Relaxed surfaces of La2Pb2O7 (Fd-3m)

Miller indices refer to the conventional cell with roughly a = 11.0 Å. A slab's termination, or an adsorbate's site, needn't be the most stable one. Unless it was free, the lattice is the bulk crystal's, which may come from another functional.

A (211) slab (20 La, 70 O and 20 Pb atoms), relaxed in r2SCAN+rVV10:
110
Lattice="7.7661 0 0 0 19.023 0 0 0 26.8494" pbc="T T F"
O 0.189 6.523 7.642
Pb 4.017 9.225 7.65
O 3.575 7.072 7.844
La 3.907 0.167 8.05
O 5.191 17.283 8.072
O 1.527 3.134 8.218
O 2.697 2.343 8.309
La 5.915 6.269 8.725
O 5.77 8.593 8.711
Pb 1.865 6.22 8.754
O 5.812 13.528 8.75
O 2.295 18.127 8.934
Pb 5.722 15.552 9.012
O 1.92 13.603 9.144
O 5.83 3.568 9.24
La 1.929 15.839 9.33
O 3.556 10.218 9.693
O 3.482 5.233 9.854
O 0.224 10.326 9.909
Pb 0.075 3.094 10.015
O 0.326 5.22 10.023
Pb 3.897 3.167 10.089
La 0.017 12.595 10.097
O 4.32 0.915 10.158
La 3.813 12.644 10.153
O 7.465 15.647 10.174
O 7.462 0.956 10.297
O 4.07 15.357 10.29
O 1.909 7.382 10.635
La 5.888 9.438 10.841
O 2.015 2.45 11.011
O 5.835 6.999 11.028
Pb 1.902 9.51 10.95
La 1.902 0.036 11.208
O 5.778 11.867 11.213
Pb 5.879 0.064 11.389
O 1.988 11.627 11.593
O 1.926 16.385 11.668
O 7.515 3.612 12.124
O 4.2 3.696 12.141
La 3.856 6.342 12.106
O 4.201 17.971 12.116
La 0.016 6.296 12.153
O 7.522 17.991 12.173
O 0.287 8.869 12.345
O 3.575 8.892 12.306
O 0.266 13.723 12.399
O 3.598 13.728 12.471
Pb 3.874 15.867 12.509
Pb 7.75 15.87 12.485
O 5.823 15.268 13.108
O 5.809 0.994 13.256
La 1.958 3.171 13.425
Pb 5.869 3.171 13.425
O 1.969 5.593 13.377
Pb 1.925 12.682 13.425
La 5.806 12.682 13.425
O 1.969 0.748 13.472
O 5.809 5.347 13.593
O 5.823 10.096 13.741
Pb 3.874 9.497 14.341
Pb 7.75 9.494 14.365
O 3.598 11.636 14.379
O 0.266 11.641 14.45
O 0.287 16.495 14.504
O 3.575 16.472 14.543
La 0.016 0.045 14.696
La 3.856 -0.001 14.744
O 4.2 2.645 14.708
O 7.515 2.729 14.725
O 4.201 7.393 14.733
O 7.522 7.373 14.677
O 1.926 8.979 15.181
O 1.988 13.737 15.256
Pb 5.879 6.277 15.461
La 1.902 6.305 15.642
O 5.778 13.497 15.637
O 2.015 3.891 15.838
O 5.835 18.365 15.821
Pb 1.902 15.854 15.899
La 5.888 15.926 16.009
O 1.909 17.983 16.215
O 7.462 5.385 16.552
O 4.07 10.007 16.559
O 4.32 5.426 16.692
O 7.465 9.717 16.675
La 3.813 12.72 16.696
O 0.326 1.121 16.826
Pb 0.075 3.247 16.835
Pb 3.897 3.174 16.76
La 0.017 12.769 16.752
O 0.224 15.038 16.94
O 3.482 1.108 16.996
O 3.556 15.146 17.156
La 1.929 9.525 17.519
O 5.83 2.773 17.61
O 1.92 11.761 17.706
Pb 5.722 9.812 17.837
O 2.295 7.237 17.915
Pb 1.865 0.121 18.095
La 5.915 0.072 18.125
O 5.812 11.836 18.099
O 5.77 16.771 18.138
O 2.697 3.998 18.541
O 1.527 3.207 18.632
La 3.907 6.174 18.799
O 5.191 8.081 18.778
O 3.575 18.292 19.006
Pb 4.017 16.139 19.2
O 0.189 18.841 19.207

A (331) slab (20 La, 70 O and 20 Pb atoms), relaxed in r2SCAN+rVV10 with the first 42 atoms held:
110
Lattice="7.7661 0 0 3.8831 16.9259 0 0 0 27.9682" pbc="T T F"
O 5.825 6.3 11.779
Pb 3.883 5.345 12.004
Pb 7.766 5.345 12.004
Pb 5.825 13.808 12.004
La 9.708 13.808 12.004
O 1.942 4.39 12.229
O 4.16 12.535 12.589
O 7.489 12.535 12.589
O 1.942 1.336 12.949
O 5.825 1.718 12.859
O 3.606 9.863 13.219
O 8.043 9.863 13.219
La 0 0 13.264
La 3.883 0 13.264
O 3.606 7.063 13.309
O 8.043 7.063 13.309
Pb 1.942 8.463 13.264
La 5.825 8.463 13.264
O 9.708 15.59 13.579
O 5.825 15.208 13.669
O 4.16 4.391 13.939
O 7.489 4.391 13.939
O 9.708 12.535 14.299
La 1.942 3.118 14.524
Pb 5.825 3.118 14.524
Pb 3.883 11.581 14.524
Pb 7.766 11.581 14.524
O 5.825 10.626 14.749
O 4.16 1.845 15.109
O 7.489 1.845 15.109
O 1.942 7.954 15.379
O 5.825 7.572 15.469
O 4.16 16.099 15.739
O 7.489 16.099 15.739
La 3.883 6.236 15.784
La 7.766 6.236 15.784
O 4.16 13.299 15.829
O 7.489 13.299 15.829
Pb 5.825 14.699 15.784
La 9.708 14.699 15.784
O 1.942 4.9 16.099
O 5.825 4.518 16.189
O 1.941 6.066 7.873
O 5.824 5.792 8.064
O 4.026 11.738 8.231
O 7.623 11.737 8.231
La 9.707 13 8.24
O 4.209 14.38 8.203
O 7.44 14.38 8.202
Pb 5.825 12.864 8.319
La 3.886 4.539 8.407
La 7.763 4.539 8.406
O 5.824 2.897 8.608
O 1.941 3.272 8.65
O 3.731 8.828 9.038
O 7.917 8.828 9.038
O 1.941 0.033 9.318
Pb 1.941 7.629 9.333
La 5.824 7.596 9.465
O 9.708 15.167 9.529
Pb 3.961 15.979 9.539
Pb 7.688 15.979 9.539
O 3.577 6.299 10.107
O 8.072 6.299 10.107
O 9.708 12.138 10.331
O 5.825 12.396 10.381
Pb 5.824 2.239 10.625
La 3.874 10.646 10.644
La 7.775 10.645 10.644
O 4.188 0.783 10.709
O 7.461 0.783 10.71
La 1.941 2.235 10.654
O 4.136 3.599 10.761
O 7.512 3.599 10.76
O 9.708 8.962 11.135
O 5.825 9.404 11.105
O 4.135 15.061 11.446
O 7.514 15.062 11.445
O 3.629 10.572 16.41
O 8.02 10.572 16.41
O 1.942 1.921 16.864
La 5.825 9.492 16.974
Pb 3.854 0.855 17.082
Pb 7.795 0.855 17.082
Pb 9.708 9.432 17.105
O 9.708 16.888 17.335
O 3.657 8.094 17.693
O 7.992 8.094 17.693
O 5.825 14.063 17.816
O 9.708 13.902 17.971
Pb 5.825 3.918 18.179
O 4.15 2.66 18.302
O 7.499 2.66 18.302
La 1.942 3.899 18.27
O 4.157 5.315 18.324
O 7.492 5.315 18.324
La 3.888 12.45 18.311
La 7.761 12.45 18.31
O 5.824 11.185 18.472
O 9.708 10.912 18.649
O 4.24 16.704 18.895
O 7.409 16.704 18.895
Pb 3.865 7.056 19.535
Pb 7.785 7.056 19.535
Pb 5.824 15.33 19.495
La 9.708 15.573 19.46
O 1.941 6.148 19.905
O 4.013 14.269 20.031
O 7.636 14.269 20.031
O 5.825 7.5 20.174

A (331) slab (20 La, 70 O and 20 Pb atoms), relaxed in r2SCAN+rVV10 with the first 42 atoms held:
110
Lattice="7.7661 0 0 3.8831 16.9259 0 0 0 27.9682" pbc="T T F"
O 5.825 6.3 11.779
Pb 3.883 5.345 12.004
Pb 7.766 5.345 12.004
Pb 5.825 13.808 12.004
La 9.708 13.808 12.004
O 1.942 4.39 12.229
O 4.16 12.535 12.589
O 7.489 12.535 12.589
O 1.942 1.336 12.949
O 5.825 1.718 12.859
O 3.606 9.863 13.219
O 8.043 9.863 13.219
La 0 0 13.264
La 3.883 0 13.264
O 3.606 7.063 13.309
O 8.043 7.063 13.309
Pb 1.942 8.463 13.264
La 5.825 8.463 13.264
O 9.708 15.59 13.579
O 5.825 15.208 13.669
O 4.16 4.391 13.939
O 7.489 4.391 13.939
O 9.708 12.535 14.299
La 1.942 3.118 14.524
Pb 5.825 3.118 14.524
Pb 3.883 11.581 14.524
Pb 7.766 11.581 14.524
O 5.825 10.626 14.749
O 4.16 1.845 15.109
O 7.489 1.845 15.109
O 1.942 7.954 15.379
O 5.825 7.572 15.469
O 4.16 16.099 15.739
O 7.489 16.099 15.739
La 3.883 6.236 15.784
La 7.766 6.236 15.784
O 4.16 13.299 15.829
O 7.489 13.299 15.829
Pb 5.825 14.699 15.784
La 9.708 14.699 15.784
O 1.942 4.9 16.099
O 5.825 4.518 16.189
O 1.941 6.068 7.875
O 5.824 5.79 8.067
O 4.025 11.747 8.231
O 7.624 11.746 8.231
La 9.707 13.006 8.24
O 4.213 14.39 8.196
O 7.437 14.39 8.195
Pb 5.825 12.868 8.317
La 3.883 4.545 8.408
La 7.766 4.544 8.407
O 5.824 2.9 8.61
O 1.941 3.274 8.648
O 3.73 8.83 9.038
O 7.919 8.829 9.038
O 1.941 0.037 9.324
Pb 1.941 7.636 9.333
La 5.824 7.598 9.467
O 9.708 15.161 9.537
Pb 3.962 15.979 9.54
Pb 7.687 15.979 9.54
O 3.573 6.297 10.11
O 8.076 6.297 10.11
O 9.708 12.138 10.331
O 5.825 12.399 10.38
Pb 5.824 2.239 10.629
La 3.874 10.647 10.638
La 7.775 10.646 10.638
O 4.19 0.783 10.711
O 7.458 0.782 10.711
La 1.941 2.233 10.653
O 4.136 3.596 10.763
O 7.512 3.596 10.763
O 9.708 8.967 11.137
O 5.825 9.404 11.105
O 4.136 15.062 11.448
O 7.513 15.063 11.448
O 3.627 10.573 16.41
O 8.022 10.573 16.41
O 1.942 1.923 16.868
La 5.825 9.494 16.969
Pb 3.856 0.855 17.081
Pb 7.793 0.855 17.081
Pb 9.708 9.43 17.107
O 9.708 16.886 17.334
O 3.668 8.097 17.699
O 7.981 8.097 17.699
O 5.825 14.062 17.816
O 9.708 13.901 17.972
Pb 5.825 3.92 18.179
O 4.153 2.657 18.302
O 7.497 2.657 18.302
La 1.942 3.895 18.266
O 4.146 5.31 18.323
O 7.503 5.31 18.323
La 3.888 12.448 18.31
La 7.761 12.448 18.31
O 5.824 11.182 18.474
O 9.708 10.913 18.65
O 4.24 16.704 18.895
O 7.409 16.703 18.895
Pb 3.871 7.053 19.539
Pb 7.779 7.053 19.539
Pb 5.824 15.33 19.494
La 9.708 15.574 19.461
O 1.941 6.212 19.959
O 4.013 14.27 20.031
O 7.635 14.27 20.031
O 5.825 7.436 20.222

A (110) slab (12 La, 42 O and 12 Pb atoms), relaxed in r2SCAN+rVV10 with the first 22 atoms held:
66
Lattice="7.7661 0 0 0 10.983 0 0 0 25.6249" pbc="T T F"
O 4.16 4.119 11.703
O 7.489 4.119 11.703
O 0.277 6.864 11.703
O 3.606 6.864 11.703
La 1.942 2.746 11.98
Pb 5.825 2.746 11.98
Pb 1.942 8.237 11.98
La 5.825 8.237 11.98
O 4.16 1.373 12.258
O 7.489 1.373 12.258
O 0.277 9.61 12.258
O 3.606 9.61 12.258
Pb 0 0 13.922
Pb 3.883 0 13.922
O 1.942 0.981 13.922
O 5.825 3.726 13.922
O 1.942 4.119 13.922
La 0 5.491 13.922
La 3.883 5.491 13.922
O 5.825 6.864 13.922
O 1.942 7.256 13.922
O 5.825 10.002 13.922
O 4.031 1.497 7.878
O 7.618 1.497 7.878
O 0.148 9.486 7.878
O 3.735 9.486 7.878
Pb 5.825 2.619 8.218
La 1.942 2.827 8.177
La 5.825 8.156 8.177
Pb 1.942 8.364 8.218
O 4.237 4.05 8.46
O 7.412 4.05 8.46
O 0.354 6.933 8.46
O 3.529 6.933 8.46
La 0 0 9.912
La 3.883 0 9.912
O 1.942 1.449 9.979
O 1.942 4.467 10.011
Pb 0 5.491 10.009
Pb 3.883 5.491 10.009
O 5.825 6.516 10.011
O 5.825 9.534 9.979
O 5.825 1.647 10.108
O 1.942 9.336 10.108
O 4.147 1.371 15.552
O 7.502 1.371 15.552
O 0.264 9.612 15.552
O 3.619 9.612 15.552
La 1.942 2.627 15.834
La 5.825 8.356 15.834
Pb 5.825 2.696 15.94
Pb 1.942 8.287 15.94
O 4.08 4.077 16.185
O 7.57 4.077 16.185
O 0.196 6.906 16.185
O 3.687 6.906 16.185
La 0 0 17.645
La 3.883 0 17.645
O 1.942 1.301 17.657
Pb 0 5.491 17.738
Pb 3.883 5.491 17.738
O 5.825 9.682 17.657
O 5.825 1.65 17.78
O 1.942 9.332 17.78
O 1.942 5.014 18.409
O 5.825 5.969 18.409

A (110) slab (12 La, 42 O and 12 Pb atoms), relaxed in r2SCAN+rVV10 with the first 22 atoms held:
66
Lattice="7.7661 0 0 0 10.983 0 0 0 25.6249" pbc="T T F"
O 4.16 4.119 11.703
O 7.489 4.119 11.703
O 0.277 6.864 11.703
O 3.606 6.864 11.703
La 1.942 2.746 11.98
Pb 5.825 2.746 11.98
Pb 1.942 8.237 11.98
La 5.825 8.237 11.98
O 4.16 1.373 12.258
O 7.489 1.373 12.258
O 0.277 9.61 12.258
O 3.606 9.61 12.258
Pb 0 0 13.922
Pb 3.883 0 13.922
O 1.942 0.981 13.922
O 5.825 3.726 13.922
O 1.942 4.119 13.922
La 0 5.491 13.922
La 3.883 5.491 13.922
O 5.825 6.864 13.922
O 1.942 7.256 13.922
O 5.825 10.002 13.922
O 4.032 1.498 7.874
O 7.617 1.498 7.874
O 0.149 9.485 7.874
O 3.734 9.485 7.874
Pb 5.825 2.619 8.218
La 1.942 2.826 8.177
La 5.825 8.157 8.177
Pb 1.942 8.364 8.218
O 4.234 4.048 8.459
O 7.415 4.048 8.459
O 0.351 6.935 8.459
O 3.532 6.935 8.459
La 0 0 9.929
La 3.883 0 9.929
O 1.942 1.448 9.976
O 1.942 4.472 10.002
Pb 0 5.491 10.015
Pb 3.883 5.491 10.015
O 5.825 6.511 10.002
O 5.825 9.535 9.976
O 5.825 1.646 10.105
O 1.942 9.337 10.105
O 4.144 1.376 15.548
O 7.505 1.376 15.548
O 0.261 9.607 15.548
O 3.622 9.607 15.548
La 1.942 2.649 15.857
Pb 5.825 2.697 15.941
Pb 1.942 8.286 15.941
La 5.825 8.334 15.857
O 4.098 4.083 16.17
O 7.551 4.083 16.17
O 0.215 6.9 16.17
O 3.668 6.9 16.17
La 0 0 17.641
La 3.883 0 17.641
O 1.942 1.297 17.657
Pb 0 5.491 17.734
Pb 3.883 5.491 17.734
O 5.825 9.686 17.657
O 5.825 1.647 17.78
O 1.942 9.336 17.78
O 1.942 4.9 18.299
O 5.825 6.083 18.299

A (211) slab (32 La, 112 O and 32 Pb atoms), relaxed in r2SCAN+rVV10 with the first 60 atoms held:
176
Lattice="7.7661 0 0 0 19.023 0 0 0 33.5751" pbc="T T F"
O 5.825 5.322 13.745
O 5.825 10.078 13.745
O 0.277 11.663 14.386
O 3.606 11.663 14.386
O 0.277 16.419 14.386
O 3.606 16.419 14.386
La 0 0 14.546
La 3.883 0 14.546
Pb 0 9.512 14.546
Pb 3.883 9.512 14.546
O 4.16 2.604 14.706
O 7.489 2.604 14.706
O 4.16 7.36 14.706
O 7.489 7.36 14.706
O 1.942 8.945 15.346
O 1.942 13.701 15.346
La 1.942 6.341 15.667
Pb 5.825 6.341 15.667
O 5.825 13.475 15.667
Pb 1.942 15.853 15.667
La 5.825 15.853 15.667
O 5.825 18.23 15.667
O 1.942 3.737 15.987
O 1.942 18.004 15.987
O 4.16 5.322 16.627
O 7.489 5.322 16.627
O 4.16 10.078 16.627
O 7.489 10.078 16.627
Pb 0 3.171 16.788
Pb 3.883 3.171 16.788
La 0 12.682 16.788
La 3.883 12.682 16.788
O 0.277 1.019 16.948
O 3.606 1.019 16.948
O 0.277 15.286 16.948
O 3.606 15.286 16.948
O 5.825 2.604 17.588
O 5.825 7.36 17.588
Pb 1.942 0 17.908
La 5.825 0 17.908
O 1.942 7.134 17.908
La 1.942 9.512 17.908
Pb 5.825 9.512 17.908
O 1.942 11.889 17.908
O 5.825 11.663 18.229
O 5.825 16.419 18.229
O 0.277 3.737 18.869
O 3.606 3.737 18.869
O 0.277 18.004 18.869
O 3.606 18.004 18.869
La 0 6.341 19.029
La 3.883 6.341 19.029
Pb 0 15.853 19.029
Pb 3.883 15.853 19.029
O 4.16 8.945 19.19
O 7.489 8.945 19.19
O 4.16 13.701 19.19
O 7.489 13.701 19.19
O 1.942 1.019 19.83
O 1.942 15.286 19.83
O 0.181 6.57 7.729
Pb 4.041 9.273 7.743
O 3.562 7.137 7.925
La 3.91 0.185 7.993
O 5.185 17.274 7.992
O 1.491 3.099 8.223
O 2.668 2.326 8.346
O 5.832 13.497 8.688
La 5.902 6.317 8.816
O 5.772 8.622 8.831
O 2.3 18.119 8.849
Pb 1.854 6.294 8.851
Pb 5.722 15.518 8.874
O 1.917 13.588 9.101
La 1.923 15.819 9.216
O 5.817 3.58 9.263
O 3.544 10.219 9.776
O 3.483 5.264 9.882
Pb 0.062 3.142 10.034
O 0.232 10.294 10.006
O 4.301 0.923 10.103
Pb 3.877 3.207 10.102
O 0.318 5.251 10.102
La 0.036 12.539 10.081
La 3.805 12.613 10.136
O 7.448 15.69 10.068
O 7.464 0.967 10.23
O 4.079 15.336 10.18
O 1.916 7.384 10.758
O 2.002 2.464 11.024
La 5.885 9.438 10.989
La 1.885 0.052 11.094
O 5.821 7.006 11.134
Pb 1.91 9.513 11.095
O 5.781 11.886 11.211
Pb 5.881 0.086 11.301
O 1.927 16.402 11.546
O 1.999 11.674 11.583
O 4.218 17.964 12.036
O 7.501 17.984 12.132
O 7.496 3.588 12.159
O 4.172 3.714 12.163
La 3.853 6.389 12.239
La 7.757 6.331 12.286
Pb 3.891 15.848 12.338
Pb 7.743 15.845 12.33
O 3.564 8.949 12.437
O 0.284 13.732 12.359
O 0.305 8.902 12.479
O 3.594 13.737 12.456
O 5.826 15.286 13.077
O 5.794 1.003 13.179
O 1.946 0.71 13.384
La 1.94 3.162 13.424
Pb 5.83 3.203 13.448
O 1.951 5.531 13.428
La 5.812 12.588 13.419
Pb 1.937 12.677 13.442
O 5.834 0.81 20.147
Pb 1.947 3.138 20.128
Pb 5.82 12.687 20.133
La 5.823 3.179 20.151
O 5.83 5.631 20.191
La 1.929 12.776 20.156
O 1.911 5.338 20.397
O 1.943 10.078 20.498
O 7.477 11.627 21.119
O 7.447 16.415 21.138
O 4.188 16.462 21.096
Pb 0.008 9.516 21.238
Pb 3.86 9.519 21.245
O 4.167 11.632 21.216
La 3.874 0.01 21.289
La 7.736 18.976 21.336
O 0.289 2.627 21.412
O 3.612 2.753 21.416
O 3.618 7.38 21.443
O 0.335 7.4 21.539
O 5.81 8.962 22.029
O 5.882 13.69 21.992
Pb 1.998 6.256 22.274
O 1.897 13.478 22.364
O 1.937 18.358 22.441
La 5.768 6.289 22.481
Pb 5.794 15.851 22.48
O 5.885 3.877 22.551
La 2.002 15.926 22.586
O 5.799 17.98 22.817
O 3.581 5.374 23.345
O 0.196 10.029 23.395
La 7.688 12.751 23.439
O 4.201 1.09 23.473
Pb 7.76 3.134 23.473
Pb 3.945 3.199 23.541
O 0.418 5.418 23.472
O 3.565 9.674 23.507
La 3.919 12.825 23.494
O 4.115 15.07 23.57
O 7.366 1.077 23.693
O 7.427 15.145 23.799
O 1.934 2.761 24.312
La 5.806 9.545 24.359
O 5.8 11.776 24.474
Pb 5.737 0.047 24.724
O 6.183 7.245 24.726
Pb 1.839 9.846 24.701
O 1.889 16.742 24.744
La 2.019 0.024 24.759
O 1.949 11.867 24.887
O 6.551 4.015 25.229
O 5.374 3.242 25.352
La 0.027 6.156 25.582
O 1.301 8.09 25.584
O 7.445 18.227 25.65
Pb 0.158 16.091 25.832
O 4.064 18.794 25.846
